Relaxed structures: Imma Zn2SnO4(100) [spinel (110)] on Pm-3m K3AuO(110)

2 cells of Zn2SnO4(100) on 3 of K3AuO(110), with [001] along [1-11]; the film is strained by +3.7% and +1.8% in the plane and −2.4% along its normal. The learned potential PET-MAD placed the film on the substrate, for up to three pairs of terminations. DFT then relaxed up to 6 Å on each side of the interface, with the rest of the substrate held and the rest of the film rigid, and the same atoms of each slab alone.

The strained slab of Imma Zn2SnO4(100) [spinel (110)] alone (128 O, 32 Sn and 64 Zn atoms), relaxed in r2SCAN+rVV10:
224
Lattice="5.1855 7.3334 0 -10.371 7.3334 0 0 0 38.4" pbc="T T F"
O 0.575 1.566 7.315
O -4.612 5.233 7.316
O -0.365 8.89 7.32
O -5.55 12.557 7.321
Sn 0.059 10.691 7.827
Sn -5.125 14.358 7.827
Zn -2.881 5.101 8.139
Zn -8.064 8.769 8.138
O -3.282 3.216 8.602
O -8.466 6.884 8.602
Zn -0.263 7.848 8.848
Zn -5.449 11.515 8.848
Zn -0.355 2.334 9.008
Zn -5.542 6 9.008
O -1.51 6.123 8.975
O 3.927 7.846 9.04
O -6.694 9.791 8.975
O -1.26 11.512 9.041
O 0.987 4.097 9.079
O -4.199 7.763 9.079
O 0.885 6.959 10.227
O -4.302 10.626 10.226
Zn 2.922 6.875 10.347
O -1.503 8.648 10.35
Zn -2.264 10.541 10.347
O 1.216 1.719 10.442
Sn 2.374 3.412 10.425
Sn -0.173 5.17 10.353
O -3.97 5.386 10.441
Sn -2.812 7.079 10.424
Sn -5.359 8.837 10.353
O -6.688 12.315 10.35
O -1.255 3.427 10.458
Zn -3.227 3.515 10.534
O -6.44 7.093 10.457
Zn -8.412 7.183 10.535
O 1.11 4.329 11.811
O -1.446 6.128 11.75
Zn -0.205 7.925 11.838
O -4.075 7.996 11.811
O -6.632 9.795 11.75
Zn -5.391 11.591 11.838
Zn -0.159 2.437 11.867
Zn -5.344 6.103 11.867
O 3.691 7.951 11.947
O 1.089 9.752 11.918
O -1.495 11.617 11.947
O -4.096 13.419 11.918
O 0.922 1.44 13.306
O -1.513 3.161 13.307
Zn -2.24 5.039 13.307
O -4.264 5.107 13.306
Zn 1.862 5.359 13.308
O -6.698 6.828 13.307
O 1.13 7.239 13.306
Zn -7.426 8.705 13.307
Sn 2.402 8.866 13.307
Zn -3.324 9.026 13.308
O -1.301 8.959 13.307
Sn -0.19 10.7 13.307
O -4.055 10.906 13.306
Sn -2.784 12.533 13.307
O -6.486 12.626 13.307
Sn -5.376 14.367 13.307
O 3.702 7.957 14.69
O 1.102 9.777 14.69
O -1.484 11.624 14.69
O -4.083 13.443 14.69
Zn -0.191 2.449 14.767
O 1.102 4.275 14.845
Zn -5.377 6.116 14.767
O -1.483 6.124 14.845
O -4.083 7.942 14.845
Zn -0.19 7.95 14.768
O -6.668 9.791 14.845
Zn -5.375 11.617 14.768
O 1.13 1.739 16.227
Zn -3.324 3.526 16.229
O -1.301 3.459 16.228
Sn -0.19 5.2 16.227
O -4.055 5.406 16.227
O 0.922 6.94 16.227
Zn 2.945 6.872 16.228
Sn -2.783 7.033 16.228
O -6.486 7.126 16.228
Zn -8.509 7.193 16.229
O -1.513 8.661 16.229
Sn -5.376 8.867 16.227
Zn -2.24 10.539 16.228
O -4.264 10.607 16.227
Sn -7.969 10.699 16.228
O -6.698 12.328 16.229
O 1.102 4.277 17.61
O -1.484 6.124 17.611
O -4.083 7.943 17.61
O -6.669 9.79 17.611
Zn -0.19 2.45 17.689
Zn -5.375 6.117 17.689
Zn -0.191 7.949 17.688
Zn -5.377 11.616 17.688
O 3.703 7.958 17.766
O 1.102 9.775 17.766
O -1.483 11.624 17.766
O -4.083 13.442 17.766
O 0.922 1.44 19.148
O -1.513 3.161 19.149
Zn -2.24 5.039 19.149
O -4.264 5.107 19.148
Zn 1.862 5.359 19.15
O -6.698 6.828 19.149
O 1.13 7.239 19.148
Zn -7.426 8.705 19.149
Sn 2.402 8.866 19.149
Zn -3.324 9.026 19.15
O -1.301 8.959 19.149
Sn -0.19 10.7 19.148
O -4.055 10.906 19.148
Sn -2.784 12.533 19.149
O -6.486 12.626 19.149
Sn -5.376 14.367 19.148
O 3.702 7.957 20.532
O 1.102 9.777 20.532
O -1.484 11.624 20.532
O -4.083 13.443 20.532
Zn -0.191 2.449 20.609
Zn -5.377 6.116 20.609
Zn -0.19 7.95 20.609
Zn -5.375 11.617 20.609
O 1.102 4.275 20.687
O -1.483 6.124 20.687
O -4.083 7.942 20.687
O -6.668 9.791 20.687
O 1.13 1.739 22.069
Zn -3.324 3.526 22.071
O -1.301 3.459 22.07
Sn -0.19 5.2 22.069
O -4.055 5.406 22.069
O 0.922 6.94 22.069
Zn 2.945 6.872 22.07
Sn -2.783 7.033 22.07
O -6.486 7.126 22.07
Zn -8.509 7.193 22.071
O -1.513 8.661 22.07
Sn -5.376 8.867 22.069
Zn -2.24 10.539 22.07
O -4.264 10.607 22.069
Sn -7.969 10.699 22.07
O -6.698 12.328 22.07
Zn -0.19 2.45 23.53
O 1.102 4.277 23.452
Zn -5.375 6.117 23.53
O -1.484 6.124 23.453
O -4.083 7.943 23.452
Zn -0.191 7.949 23.53
O -6.669 9.79 23.453
Zn -5.377 11.616 23.53
O 3.703 7.958 23.608
O 1.102 9.775 23.608
O -1.483 11.624 23.608
O -4.083 13.442 23.608
O 0.922 1.44 24.99
O -1.513 3.161 24.991
Zn -2.24 5.039 24.991
O -4.264 5.107 24.99
Zn 1.862 5.359 24.992
O -6.698 6.828 24.991
O 1.13 7.239 24.99
Zn -7.426 8.705 24.991
Sn 2.402 8.866 24.991
Zn -3.324 9.026 24.992
O -1.301 8.959 24.991
Sn -0.19 10.7 24.99
O -4.055 10.906 24.99
Sn -2.784 12.533 24.991
O -6.486 12.626 24.991
Sn -5.376 14.367 24.99
O 3.731 7.986 26.335
O -1.454 11.653 26.335
Zn -0.215 7.901 26.408
O 1.092 9.772 26.365
Zn -5.401 11.568 26.408
O -4.094 13.439 26.365
Zn -0.168 2.46 26.451
Zn -5.353 6.127 26.451
O -1.523 6.117 26.52
O -6.709 9.784 26.52
O 1.111 4.229 26.571
O -4.074 7.896 26.571
Zn 2.963 6.853 27.802
Zn -2.222 10.52 27.802
O -1.308 3.426 27.929
Sn -0.248 5.171 27.88
O 0.973 6.871 27.864
O -6.493 7.093 27.929
O -1.513 8.674 27.881
Sn -5.434 8.838 27.88
O -4.212 10.537 27.864
O -6.699 12.34 27.881
Zn -3.338 3.482 27.981
Sn -2.752 7.033 28.011
Zn -8.523 7.149 27.981
Sn -7.938 10.7 28.011
O 1.159 1.74 28.071
O -4.026 5.407 28.071
Zn -0.064 8.133 29.169
Zn -5.249 11.8 29.169
O 1.075 4.306 29.348
O -1.261 6.342 29.26
O 3.712 7.779 29.286
O -4.111 7.972 29.348
O -6.447 10.009 29.26
O -1.474 11.446 29.286
Zn -0.28 2.154 29.356
Zn -5.465 5.821 29.356
O 1.148 9.646 29.384
O -4.038 13.313 29.384
Zn 1.204 5.8 30.368
Zn -3.982 9.466 30.368
Sn 2.52 8.762 30.519
Sn -2.665 12.429 30.519
O -1.201 2.591 31.006
O -6.387 6.257 31.006
O 1.14 7.43 31.096
O -4.046 11.097 31.096
